Relaxed surfaces of MgB6Hf2Li (P-3m1)

Miller indices refer to the conventional cell with roughly a = 3.1 Å, c = 25.4 Å. A slab's termination, or an adsorbate's site, needn't be the most stable one. Unless it was free, the lattice is the bulk crystal's, which may come from another functional.

A (0001) slab (12 B, 4 Hf, 2 Li and 2 Mg atoms), relaxed in r2SCAN:
20
Lattice="3.1206 0 0 -1.5603 2.7025 0 0 0 37.8261" pbc="T T F"
Li 1.56 0.901 7.559
B 0 0 8.925
B 0 1.802 8.925
Hf 1.56 0.901 10.646
B 0 0 12.384
B 0 1.802 12.385
Hf 1.56 0.901 14.121
B 0 0 15.862
B 0 1.802 15.862
Mg 1.56 0.901 17.587
Mg 0 1.802 20.239
B 0 0 21.964
B 1.56 0.901 21.964
Hf 0 1.802 23.706
B 0 0 25.442
B 1.56 0.901 25.441
Hf 0 1.802 27.18
B 0 0 28.901
B 1.56 0.901 28.901
Li 0 1.802 30.267

A (01-14) slab (60 B, 20 Hf, 10 Li and 10 Mg atoms), relaxed in r2SCAN:
100
Lattice="3.1206 0 0 0 28.0377 0 0 0 27.4122" pbc="T T F"
Mg 0 0.809 7.537
Hf 1.56 7.967 7.691
B 0 20.026 7.748
B 0 9.676 7.91
B 1.56 2.427 8.172
B 1.56 20.207 8.193
Hf 0 22.306 8.435
Li 1.56 15.115 8.507
B 1.56 10.128 8.615
B 1.56 24.035 8.699
B 0 2.806 8.794
Li 0 11.794 8.849
Hf 1.56 4.705 9.035
B 0 6.657 9.135
B 0 16.455 9.315
B 0 24.475 9.414
Mg 1.56 26.383 9.462
B 1.56 16.89 9.765
Hf 0 18.859 9.838
B 1.56 20.914 9.92
B 1.56 7.023 9.952
Hf 0 8.94 10.173
B 1.56 10.905 10.266
Mg 1.56 1.542 10.359
B 0 3.522 10.524
B 0 21.279 10.744
Hf 1.56 23.231 10.962
B 0 11.257 11.094
B 0 25.197 11.085
B 1.56 3.879 11.326
Li 1.56 12.91 11.354
Li 0 16.023 11.422
B 1.56 17.755 11.424
Hf 0 5.802 11.484
B 1.56 7.73 11.663
B 1.56 25.552 11.91
Mg 0 27.474 12.066
B 0 18.122 12.203
Hf 1.56 20.058 12.3
B 0 21.991 12.439
B 0 8.092 12.487
Hf 1.56 10.038 12.628
Mg 0 2.615 12.822
B 0 11.961 12.754
B 1.56 4.561 13.005
B 1.56 22.348 13.272
Hf 0 24.303 13.43
B 1.56 12.314 13.577
Li 1.56 17.182 13.605
B 1.56 26.263 13.577
B 0 4.901 13.836
Li 0 13.982 13.807
B 0 18.849 13.835
Hf 1.56 6.86 13.982
B 0 8.816 14.141
B 0 26.603 14.407
Mg 1.56 0.511 14.59
B 1.56 19.202 14.658
Hf 0 21.125 14.784
B 1.56 23.071 14.925
B 1.56 9.173 14.973
Hf 0 11.106 15.112
B 1.56 13.042 15.209
Mg 1.56 3.689 15.346
B 0 5.611 15.502
B 0 23.434 15.749
Hf 1.56 25.361 15.929
B 0 13.408 15.988
Li 1.56 15.14 15.99
Li 0 18.254 16.059
B 0 27.284 16.087
B 1.56 5.966 16.327
B 1.56 19.906 16.318
Hf 0 7.933 16.45
B 1.56 9.885 16.669
B 1.56 27.641 16.888
Mg 0 1.584 17.053
B 0 20.259 17.147
Hf 1.56 22.224 17.24
B 0 10.25 17.493
B 0 24.14 17.46
Hf 1.56 12.305 17.575
B 0 14.274 17.648
Mg 0 4.78 17.95
B 1.56 6.689 17.998
B 1.56 14.709 18.097
B 1.56 24.507 18.277
Hf 0 26.459 18.378
B 1.56 0.32 18.618
Li 1.56 19.369 18.563
B 0 7.129 18.713
B 0 21.036 18.798
Li 0 16.048 18.905
Hf 1.56 8.857 18.978
B 0 0.699 19.24
B 0 10.957 19.219
B 1.56 21.488 19.502
B 1.56 11.138 19.664
Hf 0 23.197 19.721
Mg 1.56 2.317 19.875

A (10-11) slab (48 B, 16 Hf, 8 Li and 8 Mg atoms), relaxed in r2SCAN:
80
Lattice="3.1206 0 0 1.5603 26.0107 0 0 0 25.6502" pbc="T T F"
Mg 1.56 21.053 7.242
Hf 1.56 4.616 7.714
Hf 1.56 8.042 8.045
B 3.121 15.345 8.091
B 3.121 19.264 8.106
Li 1.56 11.075 8.241
B 3.121 3.041 8.435
B 3.121 22.588 8.428
B 1.56 15.383 8.524
B 3.121 6.279 8.723
B 1.56 19.11 8.756
B 3.121 9.583 9.032
B 1.56 22.608 9.122
B 1.56 2.819 9.245
Hf 3.121 17.296 9.542
B 1.56 6.181 9.604
Li 3.121 13.825 9.634
Mg 3.121 1.017 9.871
B 1.56 9.552 9.906
Hf 3.121 20.776 9.99
Mg 3.121 24.238 10.192
Hf 3.121 4.416 10.397
B 1.56 15.421 10.38
B 1.56 18.918 10.625
Hf 3.121 7.795 10.688
Li 3.121 10.917 10.934
B 1.56 22.438 11.018
B 1.56 2.576 11.057
B 3.121 15.39 11.251
B 1.56 6.027 11.45
B 3.121 18.835 11.497
B 1.56 9.422 11.715
B 3.121 2.456 11.946
B 3.121 22.346 11.889
Li 1.56 13.876 12.079
B 3.121 5.94 12.342
Hf 1.56 17.032 12.263
Mg 1.56 0.649 12.636
B 3.121 9.354 12.607
Hf 1.56 20.487 12.609
Hf 1.56 4.12 13.042
B 3.121 15.253 13.044
Mg 1.56 23.957 13.014
B 3.121 18.667 13.308
Hf 1.56 7.575 13.388
Li 1.56 10.731 13.571
B 3.121 22.151 13.705
B 3.121 2.261 13.761
B 1.56 15.184 13.936
B 3.121 5.771 14.153
B 1.56 18.58 14.201
B 3.121 9.216 14.399
B 1.56 2.169 14.632
B 1.56 22.031 14.593
Li 3.121 13.689 14.717
B 1.56 5.688 15.026
Hf 3.121 16.812 14.962
B 1.56 9.185 15.27
Hf 3.121 20.19 15.253
Mg 3.121 0.369 15.458
Hf 3.121 3.831 15.661
B 1.56 15.055 15.744
Mg 3.121 23.59 15.779
Li 3.121 10.782 16.016
B 1.56 18.426 16.047
Hf 3.121 7.311 16.108
B 1.56 21.788 16.405
B 1.56 1.999 16.528
B 3.121 15.024 16.618
B 1.56 5.497 16.894
B 3.121 18.328 16.927
B 1.56 9.224 17.126
B 3.121 2.019 17.222
B 3.121 21.566 17.216
Li 1.56 13.532 17.409
B 3.121 5.342 17.544
B 3.121 9.262 17.559
Hf 1.56 16.564 17.605
Hf 1.56 19.99 17.936
Mg 1.56 3.554 18.409

A (10-14) slab (60 B, 20 Hf, 10 Li and 10 Mg atoms), relaxed in r2SCAN with the first 37 atoms held:
100
Lattice="3.1206 0 0 0 28.0377 0 0 0 27.4116" pbc="T T F"
B 1.56 25.646 11.359
B 0 5.054 11.541
B 0 18.968 11.498
Mg 0 23.709 11.526
Hf 1.56 3.123 11.711
B 0 1.171 11.872
B 0 11.174 12.146
B 1.56 18.62 12.329
Li 1.56 9.519 12.431
Hf 0 16.663 12.487
B 1.56 14.71 12.647
B 1.56 0.824 12.703
Li 1.56 6.015 12.92
Hf 0 26.909 12.863
B 1.56 24.951 13.022
B 0 4.36 13.204
B 0 14.363 13.479
Hf 1.56 12.411 13.639
B 0 10.48 13.809
Mg 0 19.863 13.824
B 0 24.604 13.853
B 1.56 4.012 14.035
B 1.56 17.926 13.991
Mg 1.56 22.667 14.02
Hf 0 2.081 14.205
B 1.56 0.129 14.365
B 1.56 10.132 14.64
B 0 17.578 14.822
Li 0 8.477 14.924
Hf 1.56 15.621 14.981
B 0 13.668 15.141
B 0 27.82 15.197
Li 0 4.973 15.413
Hf 1.56 25.867 15.357
B 0 23.909 15.515
B 1.56 3.318 15.698
B 1.56 13.321 15.972
Hf 0 18.696 7.545
B 1.56 16.93 7.738
Hf 0 1.012 7.838
B 1.56 2.796 7.802
B 1.56 27.227 8.124
Li 1.56 8.207 8.378
B 0 16.474 8.412
Hf 1.56 14.51 8.629
B 0 6.559 8.675
Mg 0 21.897 8.756
B 0 26.768 8.823
B 0 12.741 8.911
B 1.56 6.125 9.017
B 1.56 19.937 8.978
Mg 1.56 24.858 8.954
Hf 0 4.115 9.107
B 1.56 2.189 9.412
B 1.56 12.292 9.625
B 0 19.63 9.8
Li 0 10.615 9.94
Hf 1.56 17.706 10.024
B 0 15.751 10.129
B 0 1.853 10.222
Hf 1.56 27.95 10.409
B 0 26.006 10.525
B 1.56 5.381 10.716
Li 0 7.177 10.749
B 1.56 15.403 10.956
Hf 0 13.466 11.183
B 1.56 11.529 11.312
Mg 1.56 20.909 11.301
Hf 0 11.382 16.079
B 1.56 9.465 16.305
Mg 1.56 18.829 16.298
B 1.56 23.612 16.346
Mg 0 21.597 16.42
B 0 2.964 16.536
B 0 16.869 16.491
Hf 1.56 1.018 16.655
B 0 27.12 16.845
B 0 9.151 17.116
Li 1.56 7.425 17.267
B 1.56 16.551 17.302
Hf 0 14.511 17.501
B 1.56 12.571 17.711
B 1.56 26.783 17.656
Li 1.56 3.837 17.952
Hf 0 24.836 17.976
B 1.56 22.846 18.056
B 0 2.173 18.226
B 0 12.13 18.378
Hf 1.56 10.304 18.601
B 0 22.448 18.592
Mg 0 18.066 18.799
B 1.56 1.733 18.919
B 0 8.375 18.854
B 1.56 15.966 19.055
Mg 1.56 20.781 19.181
Hf 0 27.949 19.23
B 1.56 26.169 19.265
B 1.56 7.975 19.38
B 0 15.889 19.483
Li 0 6.927 20.464

A (10-11) slab (48 B, 16 Hf, 8 Li and 8 Mg atoms), relaxed in r2SCAN:
80
Lattice="3.1206 0 0 -1.5603 26.0107 0 0 0 25.8232" pbc="T T F"
Hf 0 17.123 7.386
B 1.56 22.692 7.574
Li 0 14.117 7.886
B 1.56 18.828 7.918
B 0 22.706 8.015
B 1.56 15.673 8.549
Hf 1.56 4.633 8.628
B 0 19.112 8.672
Mg 1.56 24.688 8.69
B 0 10.214 8.847
Mg 1.56 1.352 9.097
B 0 6.305 9.18
B 1.56 10.218 9.281
Hf 1.56 20.966 9.251
B 0 15.783 9.408
B 0 3.14 9.777
B 1.56 6.589 9.941
B 0 22.943 9.851
Hf 1.56 17.612 10.014
Li 0 11.882 10.223
Hf 0 8.45 10.513
B 0 19.485 10.507
B 1.56 3.255 10.645
Li 1.56 14.594 10.575
B 1.56 23.1 10.71
B 1.56 10.394 11.132
B 0 16.115 11.196
Hf 0 5.083 11.27
Mg 0 24.965 11.327
B 1.56 19.668 11.379
Mg 0 1.703 11.817
B 1.56 6.943 11.761
Hf 0 21.537 11.911
B 0 10.511 11.994
B 1.56 16.288 12.069
B 1.56 3.54 12.448
B 1.56 23.428 12.493
B 0 7.132 12.632
Hf 0 18.149 12.649
Li 1.56 12.099 12.65
Hf 1.56 8.985 13.174
Li 0 15.035 13.173
B 1.56 20.002 13.191
B 0 3.706 13.33
B 0 23.594 13.376
B 0 10.846 13.754
B 1.56 16.623 13.829
Hf 1.56 5.597 13.912
Mg 1.56 25.431 14.006
B 0 20.19 14.062
B 0 7.466 14.444
Mg 1.56 2.169 14.496
B 1.56 11.019 14.627
Hf 1.56 22.051 14.553
B 0 16.74 14.691
B 0 4.034 15.113
Li 0 12.54 15.248
B 0 23.879 15.178
B 1.56 7.649 15.316
Hf 1.56 18.684 15.31
Li 1.56 15.252 15.6
Hf 0 9.522 15.809
B 0 20.545 15.883
B 1.56 4.191 15.972
B 1.56 23.994 16.047
B 1.56 11.351 16.415
B 0 16.916 16.542
Hf 0 6.168 16.573
B 1.56 20.829 16.643
Mg 0 25.782 16.726
B 1.56 16.92 16.977
Mg 0 2.446 17.133
B 1.56 8.021 17.151
Hf 0 22.501 17.195
B 0 11.461 17.274
B 1.56 4.428 17.808
B 0 8.306 17.905
Li 1.56 13.017 17.937
B 0 4.442 18.249
Hf 1.56 10.011 18.437

A (10-14) slab (60 B, 20 Hf, 10 Li and 10 Mg atoms), relaxed in r2SCAN with the first 35 atoms held:
100
Lattice="3.1206 0 0 0 28.0377 0 0 0 27.3076" pbc="T T F"
B 1.56 6.096 11.381
Mg 1.56 24.751 11.366
Hf 0 4.165 11.551
B 1.56 2.213 11.711
B 1.56 12.216 11.986
B 0 19.662 12.169
Li 0 10.561 12.271
Hf 1.56 17.705 12.327
B 0 1.866 12.543
B 0 15.752 12.487
Hf 1.56 27.951 12.703
Li 0 7.057 12.759
B 0 25.993 12.861
B 1.56 5.402 13.044
B 1.56 15.405 13.319
Hf 0 13.453 13.479
B 1.56 11.522 13.649
Mg 1.56 20.905 13.664
B 1.56 25.646 13.693
B 0 18.968 13.831
B 0 5.054 13.875
Mg 0 23.709 13.859
Hf 1.56 3.123 14.045
B 0 1.171 14.205
B 0 11.174 14.479
B 1.56 18.62 14.662
Li 1.56 9.519 14.764
Hf 0 16.663 14.82
B 1.56 0.824 15.036
B 1.56 14.71 14.981
Hf 0 26.909 15.197
Li 1.56 6.015 15.253
B 1.56 24.951 15.355
B 0 4.36 15.538
B 0 14.363 15.812
B 0 3.842 7.641
Hf 1.56 2.059 7.675
B 0 17.689 7.748
B 0 0.238 7.959
Li 0 9.244 8.221
B 1.56 17.485 8.2
B 1.56 7.602 8.517
Hf 0 15.416 8.477
Mg 1.56 22.888 8.551
B 1.56 27.816 8.657
B 1.56 13.686 8.774
Mg 0 25.906 8.805
Hf 1.56 5.159 8.948
B 0 7.164 8.856
B 0 21.16 9.072
B 0 3.237 9.252
B 0 13.261 9.485
B 1.56 20.775 9.654
Li 1.56 11.6 9.816
Hf 0 18.845 9.805
B 1.56 16.796 9.951
B 1.56 2.896 10.06
Hf 0 0.959 10.245
B 1.56 27.059 10.362
B 0 6.423 10.556
Li 1.56 8.221 10.593
B 0 16.453 10.783
Hf 1.56 14.504 11.02
B 0 12.557 11.164
B 0 26.699 11.187
Mg 0 21.987 11.259
B 1.56 20 11.374
Hf 1.56 12.446 15.979
B 0 10.514 16.144
Mg 0 19.847 16.183
Mg 1.56 22.627 16.249
B 0 24.658 16.192
B 1.56 17.916 16.334
B 1.56 4.004 16.377
Hf 0 2.055 16.494
B 1.56 0.117 16.686
B 1.56 10.19 16.948
Li 0 8.484 17.143
B 0 17.559 17.163
Hf 1.56 15.595 17.285
B 0 13.661 17.517
B 0 27.814 17.496
Li 0 4.868 17.795
Hf 1.56 25.86 17.818
B 0 23.862 17.898
B 1.56 3.208 18.066
B 1.56 13.325 18.343
Hf 0 11.332 18.424
B 1.56 23.438 18.431
B 1.56 9.45 18.722
Mg 1.56 18.743 18.738
B 0 2.765 18.757
B 0 16.833 18.835
Mg 0 21.712 18.943
Hf 1.56 0.945 19.067
B 0 27.194 19.102
B 0 9.07 19.267
B 1.56 16.389 19.558
Hf 0 14.663 19.762
Li 1.56 8.107 20.422

A (01-11) slab (48 B, 16 Hf, 8 Li and 8 Mg atoms), relaxed in r2SCAN with the first 29 atoms held:
80
Lattice="3.1206 0 0 -1.5603 26.0107 0 0 0 25.4975" pbc="T T F"
B 0 19.787 10.903
Mg 0 1.698 10.981
B 1.56 10.409 10.977
B 1.56 6.972 11.336
B 0 16.351 11.262
B 1.56 23.347 11.437
B 1.56 3.506 11.698
B 1.56 19.881 11.799
B 0 10.502 11.873
B 0 7.066 12.232
B 1.56 16.444 12.158
Mg 0 25.155 12.154
Hf 0 21.705 12.514
B 0 3.599 12.594
Li 1.56 12.006 12.622
Hf 1.56 8.889 12.947
Hf 0 18.245 12.876
Li 0 15.127 13.201
B 1.56 23.535 13.229
Hf 1.56 5.429 13.309
B 1.56 20.068 13.591
Mg 1.56 1.979 13.669
B 0 10.69 13.665
B 0 7.252 14.024
B 1.56 16.632 13.95
B 0 23.628 14.125
B 0 3.787 14.386
B 0 20.162 14.487
B 1.56 10.783 14.561
Hf 1.56 8.341 7.618
Hf 0 17.715 7.575
Li 0 14.676 7.807
Hf 1.56 4.896 7.997
B 1.56 23.133 8.23
Mg 1.56 1.584 8.273
B 0 9.927 8.343
B 1.56 19.365 8.265
B 0 6.676 8.634
B 1.56 16.165 8.596
B 0 23.134 8.685
B 0 3.34 9.015
B 0 19.574 9.045
B 1.56 10.158 9.151
Mg 1.56 25.058 9.449
B 1.56 6.789 9.515
B 0 16.194 9.462
Hf 1.56 21.357 9.802
B 1.56 3.375 9.894
Li 0 11.69 9.889
Hf 1.56 17.961 10.235
Hf 0 8.563 10.295
Li 1.56 14.854 10.506
Hf 0 5.181 10.637
B 0 23.267 10.557
B 0 16.681 14.818
B 1.56 7.361 14.933
Mg 1.56 25.395 14.871
Li 0 12.451 15.011
Hf 1.56 21.973 15.152
B 1.56 3.828 15.264
Li 1.56 15.127 15.602
Hf 1.56 18.561 15.591
Hf 0 9.268 15.655
B 0 23.745 15.936
Hf 0 5.687 15.984
B 0 20.356 16.345
Mg 0 2.043 16.37
B 1.56 11.113 16.379
B 0 16.703 16.676
B 1.56 7.556 16.817
B 1.56 23.772 16.808
B 0 11.409 16.901
B 1.56 3.936 17.141
B 1.56 16.673 17.11
B 1.56 20.573 17.126
B 0 7.59 17.322
B 0 3.959 17.603
Mg 0 25.52 17.582
Li 1.56 12.735 17.815
Hf 0 22.201 17.823

A (01-13) slab (48 B, 16 Hf, 8 Li and 8 Mg atoms), relaxed in r2SCAN with the first 30 atoms held:
80
Lattice="3.1206 0 0 -1.5603 27.1106 0 0 0 25.1417" pbc="T T F"
B 0 21.14 10.551
B 1.56 17.574 10.725
Mg 0 2.348 10.777
B 0 7.857 10.938
Hf 1.56 23.07 10.891
B 1.56 4.262 11.121
B 0 25.004 11.229
Hf 1.56 9.786 11.278
B 0 11.693 11.624
B 0 17.842 11.585
Hf 1.56 19.75 11.931
B 0 4.531 11.981
B 1.56 25.274 12.088
Hf 1.56 6.466 12.318
B 0 21.678 12.271
Mg 1.56 0.077 12.433
B 1.56 11.961 12.484
B 0 8.395 12.658
Li 0 13.585 12.919
Li 1.56 16.759 12.869
B 1.56 21.948 13.13
B 0 18.382 13.304
Mg 1.56 3.156 13.356
B 1.56 8.665 13.517
Hf 0 23.878 13.47
B 0 5.07 13.7
B 1.56 25.813 13.807
Hf 0 10.594 13.857
B 1.56 12.502 14.203
B 1.56 18.65 14.164
B 0 6.922 7.765
Li 0 12.036 7.842
Mg 1.56 1.816 7.939
Li 1.56 15.017 8.01
B 1.56 20.42 8.057
B 1.56 7.063 8.252
Hf 0 22.195 8.255
B 0 16.597 8.588
B 0 3.379 8.699
Hf 0 9.058 8.723
B 1.56 23.99 8.705
B 1.56 16.977 8.982
B 1.56 10.866 9.107
Hf 0 18.992 9.242
B 1.56 3.686 9.366
B 0 24.382 9.441
Hf 0 5.606 9.715
B 1.56 20.88 9.72
Mg 1.56 26.28 9.722
B 0 11.156 9.92
B 1.56 7.589 10.063
Li 1.56 12.794 10.337
Li 0 15.804 10.597
Hf 0 20.588 14.467
B 1.56 5.354 14.564
B 0 26.048 14.662
B 1.56 22.498 14.837
Mg 0 0.934 14.932
Hf 0 7.3 14.855
B 0 12.782 15.03
Li 1.56 14.518 15.205
B 1.56 9.203 15.267
Li 0 17.67 15.525
B 0 22.767 15.67
B 1.56 19.293 15.927
Mg 0 4.026 16.052
B 0 9.472 16.12
Hf 1.56 24.676 16.164
B 1.56 5.946 16.287
Hf 1.56 11.392 16.388
B 0 26.668 16.4
B 0 19.671 16.65
B 0 13.435 16.799
B 0 6.327 17.043
B 1.56 27.02 17.026
Hf 1.56 21.455 17.132
B 1.56 13.641 17.191
B 0 23.227 17.331
Hf 1.56 8.015 17.418
Mg 1.56 1.419 17.844

A (10-10) slab (48 B, 16 Hf, 8 Li and 8 Mg atoms), relaxed in r2SCAN:
80
Lattice="3.1206 0 0 0 25.8699 0 0 0 24.9093" pbc="T T F"
B 0 6.686 7.474
B 0 2.888 7.588
Li 0 14.615 7.692
Mg 0 24.261 7.746
B 0 10.581 7.777
Hf 0 17.646 7.846
Hf 0 20.992 7.887
B 1.56 2.944 8.037
B 1.56 6.684 7.965
B 1.56 10.49 8.202
B 1.56 16.013 8.662
B 1.56 19.323 8.723
B 1.56 22.626 8.736
Hf 0 4.854 8.949
Hf 0 8.491 9.006
Mg 0 1.132 9.074
Li 0 11.87 9.513
B 0 15.931 9.532
B 0 19.301 9.621
B 0 22.681 9.618
B 1.56 6.645 9.833
B 1.56 3.037 9.899
B 1.56 10.207 10.042
Li 1.56 14.505 10.417
Mg 1.56 24.462 10.416
Hf 1.56 17.609 10.513
Hf 1.56 20.989 10.577
B 0 6.635 10.72
B 0 3.082 10.768
B 0 10.117 10.909
B 0 15.883 11.335
B 0 22.746 11.431
B 0 19.287 11.461
Hf 1.56 4.87 11.634
Hf 1.56 8.34 11.688
Mg 1.56 1.356 11.765
Li 1.56 11.519 11.917
B 1.56 15.849 12.229
B 1.56 22.766 12.327
B 1.56 19.275 12.373
B 0 6.595 12.537
B 0 3.104 12.582
B 0 10.021 12.68
Li 0 14.351 12.992
Mg 0 24.514 13.144
Hf 0 17.53 13.222
Hf 0 21 13.275
B 1.56 6.583 13.448
B 1.56 3.124 13.478
B 1.56 9.986 13.574
B 1.56 15.753 14
B 1.56 22.788 14.141
B 1.56 19.235 14.19
Hf 0 4.881 14.333
Hf 0 8.26 14.396
Mg 0 1.408 14.494
Li 0 11.365 14.493
B 0 15.663 14.867
B 0 22.833 15.01
B 0 19.225 15.076
B 1.56 3.189 15.292
B 1.56 6.569 15.288
B 1.56 9.939 15.377
Li 1.56 14 15.396
Mg 1.56 24.738 15.835
Hf 1.56 17.379 15.903
Hf 1.56 21.016 15.961
B 0 3.244 16.173
B 0 6.547 16.187
B 0 9.857 16.247
B 0 15.38 16.707
B 0 19.186 16.944
B 0 22.926 16.873
Hf 1.56 4.878 17.022
Hf 1.56 8.223 17.063
B 1.56 15.288 17.132
Mg 1.56 1.609 17.163
Li 1.56 11.255 17.217
B 1.56 22.982 17.321
B 1.56 19.184 17.435
